Relaxed point defects in HfTa5C5 (C2/m)

Each is one defect in a periodic cell, named by the atoms that it adds and removes. Nearby atoms may have rearranged, and its site needn't be the most stable one. Unless it was free, the lattice is the bulk crystal's, which may come from another functional.

Hg in place of one Hf atom (C30Hf5HgTa30), relaxed in r2SCAN:
66
Lattice="-2.9816 6.7561 -5.9516 -5.9633 0 -11.9032 -9.9573 0 0.0084" pbc="T T T"
C -12.931 4.501 -15.838
Ta -14.931 4.496 -14.873
Ta -6.99 2.246 -13.866
C -16.924 4.503 -13.908
Ta -11.989 4.504 -13.872
C -8.897 2.249 -12.892
Ta -13.909 2.254 -12.879
C -13.888 4.504 -12.894
Ta -8.918 4.499 -12.868
Hf -10.942 2.254 -11.899
C -5.963 2.329 -11.903
C -10.942 4.504 -11.899
Hf -5.963 4.533 -11.903
Ta -12.977 0 -10.948
C -12.987 2.249 -10.906
Ta -7.975 2.254 -10.919
Ta -12.966 4.499 -10.93
C -7.996 4.504 -10.904
C -8.097 0 -10.846
Ta -9.974 0 -9.897
Ta -14.894 2.246 -9.932
C -9.949 2.255 -9.886
Ta -9.894 4.504 -9.926
C -4.96 4.503 -9.89
C -4.92 0 -9.821
Ta -6.979 0 -8.942
Ta -11.95 2.26 -8.921
Ta -6.953 4.496 -8.925
C -8.959 0 -7.96
C -13.942 2.253 -7.956
C -8.953 4.501 -7.96
Ta -4.024 0 -7.897
Ta -9.008 2.253 -7.92
Ta -4.008 4.51 -7.915
Ta -10.916 0 -6.926
C -5.927 0 -6.942
C -10.907 2.252 -6.943
Ta -5.936 2.257 -6.916
Ta -10.928 4.502 -6.928
C -5.915 4.507 -6.941
C -2.982 0 -5.952
Hf -2.982 2.223 -5.952
C -2.982 4.427 -5.952
Hf -7.96 0 -5.947
C -7.96 2.252 -5.947
Hf -7.96 4.502 -5.947
C -9.994 0 -4.952
Ta -5.005 0 -4.969
Ta -9.985 2.257 -4.979
C -5.014 2.252 -4.952
C -10.005 4.507 -4.954
Ta -4.993 4.502 -4.967
Ta -11.896 0 -3.998
Ta -6.913 2.253 -3.975
Ta -11.912 4.51 -3.98
C -6.962 0 -3.934
C -1.978 2.253 -3.938
Ta -8.942 0 -2.953
Ta -3.971 2.26 -2.973
C -1.043 0 -2.083
Ta -5.946 0 -1.997
C -5.972 2.255 -2.008
C -7.823 0 -1.049
Ta -2.943 0 -0.946
C -4.979 0 0.004
Hg 0 0 0

Hg in place of one Ta atom (C30Hf6HgTa29), relaxed in r2SCAN:
66
Lattice="-2.9816 6.7561 -5.9516 -5.9633 0 -11.9032 -9.9573 0 0.0084" pbc="T T T"
C -11.044 6.727 -16.981
Ta -15.888 6.753 -16.919
Ta -17.802 4.547 -15.889
C -17.798 6.723 -15.863
Ta -12.891 6.744 -15.908
C -12.919 4.51 -15.843
Ta -14.918 4.479 -14.871
Ta -6.989 2.253 -13.885
C -16.918 4.51 -13.899
Ta -12.035 4.547 -13.854
C -12.038 6.723 -13.88
Ta -6.989 6.744 -13.843
Ta -13.898 2.245 -12.887
C -8.91 2.265 -12.924
C -13.892 4.493 -12.881
Ta -8.885 4.533 -12.815
C -8.835 6.727 -12.77
Ta -13.949 6.754 -12.824
C -5.965 2.233 -11.887
Hf -10.941 2.268 -11.916
C -10.931 4.515 -11.919
Hf -5.954 4.479 -11.886
Hf -10.928 6.749 -11.892
C -5.963 6.752 -11.877
Ta -8.018 2.232 -10.998
C -12.953 2.249 -10.912
Ta -12.95 4.501 -10.905
C -7.99 4.481 -10.884
C -12.976 6.751 -10.886
Ta -7.938 6.748 -10.83
Ta -14.808 2.226 -9.941
C -9.938 2.234 -9.893
Ta -9.91 4.495 -9.917
C -4.96 4.478 -9.887
Ta -14.875 6.749 -9.905
C -9.943 6.753 -9.887
Hg -6.958 0.466 -8.924
Ta -11.937 2.27 -8.92
Ta -6.958 4.464 -8.924
Ta -11.937 6.75 -8.92
C -8.956 4.478 -7.961
C -13.93 6.753 -7.953
C -13.935 2.233 -7.946
Ta -9.065 2.225 -7.898
Ta -4.006 4.495 -7.931
Ta -8.998 6.749 -7.934
C -5.926 4.481 -6.964
Ta -5.977 6.748 -7.018
C -10.898 6.751 -6.953
C -10.92 2.249 -6.927
Ta -10.923 4.501 -6.934
Ta -5.898 2.232 -6.849
C -7.95 2.233 -5.961
Hf -7.962 4.479 -5.962
Hf -2.988 6.749 -5.956
C -7.953 6.752 -5.971
Hf -2.975 2.268 -5.932
C -2.985 4.515 -5.929
Ta -9.975 2.245 -4.953
C -9.981 4.493 -4.959
Ta -5.031 4.533 -5.032
C -5.006 2.265 -4.923
Ta -6.927 2.253 -3.963
C -1.977 2.266 -3.936
Ta -3.976 2.317 -2.972
C -5.975 2.266 -2.009

Hg in place of one C atom (C29Hf6HgTa30), relaxed in r2SCAN:
66
Lattice="-2.9816 6.7561 -5.9516 -5.9633 0 -11.9032 -9.9573 0 0.0084" pbc="T T T"
Ta -17.878 4.521 -15.855
C -12.943 4.511 -15.838
Ta -14.918 4.461 -14.866
Ta -11.962 4.499 -13.875
C -6.971 4.499 -13.903
C -8.917 2.166 -12.891
Ta -13.914 2.262 -12.862
C -13.872 4.489 -12.881
Ta -8.943 4.227 -12.842
Hf -10.974 2.24 -11.886
C -5.97 2.251 -11.898
C -10.928 4.5 -11.903
Hf -5.98 4.515 -11.904
Ta -12.96 0.002 -10.97
C -8.066 0.002 -10.99
C -12.993 2.263 -10.905
Ta -7.976 2.254 -10.894
Ta -12.974 4.49 -10.924
C -8.001 4.496 -10.9
Ta -9.98 0.002 -9.925
C -4.976 0.002 -9.852
Ta -14.896 2.24 -9.903
C -9.961 2.249 -9.886
Ta -9.902 4.5 -9.93
C -4.964 4.502 -9.891
Ta -7.151 0.002 -9.173
Ta -11.936 2.299 -8.915
Ta -6.973 4.51 -8.938
Ta -13.365 0.002 -8.177
C -8.953 0.002 -7.972
C -3.989 2.261 -7.952
Ta -8.981 2.261 -7.924
C -8.975 4.502 -7.941
Ta -4.01 4.523 -7.925
Hg -5.704 0.002 -7.039
Ta -10.876 0.002 -6.917
C -10.89 2.271 -6.93
Ta -5.962 2.533 -6.89
Ta -10.932 4.499 -6.91
C -5.935 4.594 -6.94
C -12.923 0.002 -5.959
Hf -2.998 2.245 -5.952
C -7.947 2.26 -5.952
Hf -8.083 0.002 -5.862
Hf -7.992 4.52 -5.935
C -2.988 4.509 -5.946
Ta -9.992 2.27 -4.972
C -10.011 4.498 -4.953
C -9.991 0.002 -4.917
C -5.02 2.264 -4.949
Ta -4.995 4.507 -4.942
Ta -4.843 0.002 -4.56
Ta -11.883 0.002 -3.978
Ta -6.92 2.26 -3.978
C -6.964 0.002 -3.926
C -1.982 2.259 -3.94
Ta -3.992 2.251 -2.987
Ta -8.961 0.002 -2.943
C -10.954 0.002 -2.006
Ta -1.028 2.238 -1.974
C -5.993 2.258 -1.99
Ta -6.037 0.002 -1.948
C -7.957 0.002 -1.003
Ta -2.983 0.002 -0.988
Hf -9.956 0.002 -0.017
C -5 0.002 0.001
